Relaxed crystal structures

LiGaF4 (C2221), relaxed in PBE:
{"group": "C222_1", "cell": {"a": 8.16, "b": 8.117, "c": 8.066}, "sites": [["Ga", "4a", 0.203, 0, 0], ["Li", "4b", 0, 0.2972, 0.25], ["F", "8c", 0.0749, 0.1638, 0.0752], ["F", "8c", 0.1715, 0.4266, 0.3327]]}

LiCaGaF6 (P-31c), relaxed in PBE:
{"group": "P-31c", "cell": {"a": 5.163, "c": 9.883}, "sites": [["Ca", "2b", 0, 0, 0], ["Li", "2c", "1/3", "2/3", 0.25], ["Ga", "2d", "2/3", "1/3", 0.25], ["F", "12i", 0.3659, 0.0187, 0.1405]]}

Rb2LiGaF6 (R-3m), relaxed in PBE:
{"group": "R-3m", "cell": {"a": 5.971, "c": 29.055}, "sites": [["Rb", "6c", 0, 0, 0.1276], ["Rb", "6c", 0, 0, 0.2827], ["Li", "6c", 0, 0, 0.4039], ["Ga", "3a", 0, 0, 0], ["Ga", "3b", 0, 0, 0.5], ["F", "18h", 0.147, -0.147, 0.4595], ["F", "18h", 0.1782, -0.1782, 0.6288]]}

LiSrGaF6 (P-31c), relaxed in PBE:
{"group": "P-31c", "cell": {"a": 5.241, "c": 10.478}, "sites": [["Sr", "2b", 0, 0, 0], ["Li", "2c", "1/3", "2/3", 0.25], ["Ga", "2d", "2/3", "1/3", 0.25], ["F", "12i", 0.3778, 0.0194, 0.1457]]}

LiMgGaF6 (P-31c), relaxed in PBE:
{"group": "P-31c", "cell": {"a": 5, "c": 9.003}, "sites": [["Mg", "2b", 0, 0, 0], ["Li", "2c", "1/3", "2/3", 0.25], ["Ga", "2d", "2/3", "1/3", 0.25], ["F", "12i", 0.3441, 0.0173, 0.1308]]}

YGaF6 (R-3), relaxed in PBE:
{"group": "R-3", "cell": {"a": 5.746, "c": 14.199}, "sites": [["Ga", "3a", 0, 0, 0], ["Y", "3b", 0, 0, 0.5], ["F", "18f", 0.1958, 0.3111, 0.0779]]}

YGaF6 (P-31c), relaxed in PBE:
{"group": "P-31c", "cell": {"a": 5.27, "c": 9.742}, "sites": [["Y", "2b", 0, 0, 0], ["Ga", "2d", "2/3", "1/3", 0.25], ["F", "12i", 0.3609, 0.0531, 0.1329]]}

Be2GaF7 (P21), relaxed in PBE:
{"group": "P2_1", "cell": {"a": 4.868, "b": 7.978, "c": 7.076, "beta": 105.27}, "sites": [["Ga", "2a", 0.2174, 0.25, 0.2313], ["Be", "2a", 0.7559, 0.4916, 0.3859], ["Be", "2a", 0.6052, 0.0693, 0.9886], ["F", "2a", 0.4175, 0.0748, 0.1381], ["F", "2a", 0.8588, 0.1943, 0.0537], ["F", "2a", 0.2767, 0.388, 0.0219], ["F", "2a", 0.4172, 0.1107, 0.778], ["F", "2a", 0.5675, 0.3336, 0.4017], ["F", "2a", 0.0324, 0.4288, 0.3325], ["F", "2a", 0.1515, 0.0932, 0.4184]]}

K2NaGaF6 (Fm-3m), relaxed in PBE:
{"group": "Fm-3m", "cell": {"a": 8.41}, "sites": [["Ga", "4a", 0, 0, 0], ["Na", "4b", 0.5, 0.5, 0.5], ["K", "8c", 0.25, 0.25, 0.25], ["F", "24e", 0.229, 0, 0]]}

ScGaF6 (R-3), relaxed in PBE:
{"group": "R-3", "cell": {"a": 5.496, "c": 13.653}, "sites": [["Ga", "3a", 0, 0, 0], ["Sc", "3b", 0, 0, 0.5], ["F", "18f", 0.2125, 0.3234, 0.081]]}

YGaF6 (P-31c), relaxed in PBE:
{"group": "P-31c", "cell": {"a": 5.373, "c": 9.729}, "sites": [["Ga", "2b", 0, 0, 0], ["Y", "2d", "2/3", "1/3", 0.25], ["F", "12i", 0.3118, 0.0464, 0.1144]]}
